Relaxed crystal structures

Ag3TaTe4 (P-43m), relaxed in r2SCAN+rVV10:
{"group": "P-43m", "cell": {"a": 6.36}, "sites": [["Ta", "1a", 0, 0, 0], ["Ag", "3d", 0.5, 0, 0], ["Te", "4e", 0.2449, 0.2449, 0.2449]]}

Au3TaTe4 (P-43m), relaxed in r2SCAN+rVV10:
{"group": "P-43m", "cell": {"a": 6.22}, "sites": [["Ta", "1a", 0, 0, 0], ["Au", "3d", 0.5, 0, 0], ["Te", "4e", 0.2528, 0.2528, 0.2528]]}

Tl4CaTe3 (I4/mcm), relaxed in r2SCAN+rVV10:
{"group": "I4/mcm", "cell": {"a": 8.861, "c": 13.017}, "sites": [["Tl", "16l", 0.1449, 0.6449, 0.1618], ["Ca", "4c", 0, 0, 0], ["Te", "4a", 0, 0, 0.25], ["Te", "8h", 0.3336, 0.8336, 0]]}

Ag3Au3Ta2Te8 (R3m), relaxed in r2SCAN+rVV10:
{"group": "R3m", "cell": {"a": 8.885, "c": 21.846}, "sites": [["Ta", "3a", 0, 0, 0.999], ["Ta", "3a", 0, 0, 0.506], ["Ag", "9b", 0.1687, 0.8313, 0.0841], ["Au", "9b", 0.8319, 0.1681, 0.9212], ["Te", "3a", 0, 0, 0.1222], ["Te", "3a", 0, 0, 0.6307], ["Te", "9b", 0.1673, 0.8327, 0.9592], ["Te", "9b", 0.1651, 0.8349, 0.4634]]}

HgTe (F-43m), relaxed in r2SCAN+rVV10:
{"group": "F-43m", "cell": {"a": 6.529}, "sites": [["Hg", "4a", 0, 0, 0], ["Te", "4c", 0.25, 0.25, 0.25]]}

HgTe (P3121), relaxed in r2SCAN:
{"group": "P3_121", "cell": {"a": 4.673, "c": 10.377}, "sites": [["Hg", "3a", 0.6905, 0, "1/3"], ["Te", "3b", 0.5113, 0, "5/6"]]}

CsCuHfTe3 (Cmcm), relaxed in r2SCAN+rVV10:
{"group": "Cmcm", "cell": {"a": 4.126, "b": 16.899, "c": 10.89}, "sites": [["Hf", "4a", 0, 0, 0], ["Cs", "4c", 0, 0.7472, 0.25], ["Cu", "4c", 0, 0.4664, 0.25], ["Te", "8f", 0, 0.3836, 0.0508], ["Te", "4c", 0, 0.0602, 0.25]]}

CsHgScTe3 (Cmcm), relaxed in r2SCAN:
{"group": "Cmcm", "cell": {"a": 4.381, "b": 17.084, "c": 11.56}, "sites": [["Sc", "4a", 0, 0, 0], ["Cs", "4c", 0, 0.7525, 0.25], ["Hg", "4c", 0, 0.4531, 0.25], ["Te", "8f", 0, 0.3826, 0.0347], ["Te", "4c", 0, 0.0616, 0.25]]}

Ag3Au3Nb2Te8 (R3m), relaxed in r2SCAN+rVV10:
{"group": "R3m", "cell": {"a": 8.867, "c": 21.812}, "sites": [["Nb", "3a", 0, 0, 0.999], ["Nb", "3a", 0, 0, 0.5051], ["Ag", "9b", 0.1686, 0.8314, 0.0837], ["Au", "9b", 0.832, 0.168, 0.9204], ["Te", "3a", 0, 0, 0.1229], ["Te", "3a", 0, 0, 0.6304], ["Te", "9b", 0.168, 0.832, 0.9586], ["Te", "9b", 0.1661, 0.8339, 0.4626]]}

Ag2SiTe3 (Cc), relaxed in r2SCAN:
{"group": "Cc", "cell": {"a": 7.516, "b": 13.519, "c": 7.471, "beta": 106.33}, "sites": [["Ag", "4a", 0.375, 0.2376, 0.625], ["Ag", "4a", 0.3924, 0.4075, 0.1405], ["Si", "4a", 0.3563, 0.0801, 0.1085], ["Te", "4a", 0.0122, 0.0847, 0.0273], ["Te", "4a", 0.9947, 0.4296, 0.9737], ["Te", "4a", 0.4925, 0.2317, 0.0102]]}

AgCuSiTe3 (Cc), relaxed in r2SCAN:
{"group": "Cc", "cell": {"a": 7.355, "b": 13.086, "c": 7.297, "beta": 106.63}, "sites": [["Cu", "4a", 0.375, 0.2413, 0.625], ["Ag", "4a", 0.3912, 0.4116, 0.1186], ["Si", "4a", 0.3639, 0.0836, 0.1043], ["Te", "4a", 0.0109, 0.0967, 0.0147], ["Te", "4a", 0.9898, 0.4177, 0.9806], ["Te", "4a", 0.5143, 0.2341, 0.9877]]}

Ag3CuSi2Te6 (P1), relaxed in r2SCAN+rVV10:
{"group": "P1", "cell": {"a": 7.569, "b": 7.592, "c": 7.329, "alpha": 97.49, "beta": 97.65, "gamma": 121.8}, "sites": [["Cu", "1a", 0.1355, 0.6145, 0.625], ["Ag", "1a", 0.6076, 0.1334, 0.1282], ["Ag", "1a", 0.9998, 0.8136, 0.1473], ["Ag", "1a", 0.7954, 0.9753, 0.6252], ["Si", "1a", 0.2758, 0.4419, 0.107], ["Si", "1a", 0.4457, 0.2851, 0.614], ["Te", "1a", 0.9252, 0.0965, 0.0196], ["Te", "1a", 0.1097, 0.9182, 0.5347], ["Te", "1a", 0.5765, 0.4347, 0.9806], ["Te", "1a", 0.4052, 0.5701, 0.4807], ["Te", "1a", 0.2561, 0.7249, 0.9854], ["Te", "1a", 0.7497, 0.2854, 0.5126]]}

Ag3CuSi2Te6 (P-1), relaxed in r2SCAN+rVV10:
{"group": "P-1", "cell": {"a": 7.45, "b": 7.344, "c": 14.94, "alpha": 88.86, "beta": 120.13, "gamma": 89.17}, "sites": [["Si", "2i", -0.0093, 0.3572, 0.0919], ["Si", "2i", 0.0053, 0.8429, 0.4151], ["Cu", "2i", 0.311, 0.3506, 0.4074], ["Ag", "2i", 0.699, 0.9045, 0.0983], ["Ag", "2i", 0.6648, 0.3623, 0.2542], ["Ag", "2i", 0.3244, 0.8593, 0.2567], ["Te", "2i", 0.0009, 0.7087, 0.0752], ["Te", "2i", 0.0165, 0.1965, 0.4185], ["Te", "2i", 0.324, 0.7005, 0.426], ["Te", "2i", 0.6533, 0.2733, 0.0722], ["Te", "2i", 0.6854, 0.7385, 0.2618], ["Te", "2i", 0.3118, 0.2349, 0.2491]]}

Ag3CuSi2Te6 (P1), relaxed in r2SCAN+rVV10:
{"group": "P1", "cell": {"a": 7.553, "b": 7.55, "c": 7.455, "alpha": 99.7, "beta": 98.87, "gamma": 120.92}, "sites": [["Ag", "1a", 0.1374, 0.6126, 0.625], ["Ag", "1a", 0.6008, 0.1035, 0.0952], ["Cu", "1a", 0.9638, 0.776, 0.1332], ["Ag", "1a", 0.8006, 0.9776, 0.6306], ["Si", "1a", 0.267, 0.4174, 0.1014], ["Si", "1a", 0.4366, 0.2662, 0.5962], ["Te", "1a", 0.9226, 0.0548, 0.0144], ["Te", "1a", 0.086, 0.9088, 0.497], ["Te", "1a", 0.5723, 0.4192, 0.9734], ["Te", "1a", 0.4198, 0.5577, 0.4707], ["Te", "1a", 0.2234, 0.7001, 0.0108], ["Te", "1a", 0.7223, 0.2465, 0.49]]}
